Relaxed point defects in ScRh4Cd3 (I4/mmm)

Each is one defect in a periodic cell, named by the atoms that it adds and removes. Nearby atoms may have rearranged, and its site needn't be the most stable one. Unless it was free, the lattice is the bulk crystal's, which may come from another functional.

One interstitial H atom (Cd15HRh20Sc5), relaxed in r2SCAN with the lattice free:
41
Lattice="-6.7639 2.2587 6.4117 6.7639 -2.2587 6.4117 2.2524 6.7693 6.4117" pbc="T T T"
Cd -0.038 0.014 3.197
Rh 2.241 0.008 4.724
Rh -0.002 2.27 4.821
Cd -0.04 0.016 6.402
H 2.241 0.008 6.402
Cd 4.522 0.001 6.402
Sc -2.274 2.264 6.402
Sc 2.246 2.31 6.402
Cd -0.015 4.522 6.402
Rh 6.758 0.011 7.984
Rh -4.523 2.267 8.006
Rh -0.002 2.27 7.984
Rh 4.494 2.259 7.981
Rh -2.265 4.514 7.984
Rh 2.235 4.53 7.984
Rh -0.028 6.774 7.984
Rh 2.241 0.008 8.081
Cd -0.038 0.014 9.608
Cd 4.519 0.003 9.608
Cd -2.245 2.262 9.609
Cd 2.246 2.288 9.628
Cd 6.749 2.264 9.615
Cd -4.518 4.546 9.589
Cd -0.015 4.522 9.601
Cd 4.488 4.498 9.589
Cd -2.276 6.757 9.628
Rh 2.241 0.008 11.21
Rh -0.006 2.269 11.233
Rh 4.499 2.256 11.232
Rh -2.27 4.517 11.236
Rh 2.24 4.527 11.236
Rh 6.735 4.516 11.232
Rh -4.529 6.789 11.232
Rh -0.024 6.775 11.233
Sc -0.009 0.011 12.814
Cd 2.244 2.257 12.814
Sc -0.015 4.522 12.814
Sc 4.488 4.476 12.814
Cd -2.274 6.788 12.814
Rh 2.24 4.527 14.392
Rh -0.024 6.775 14.396
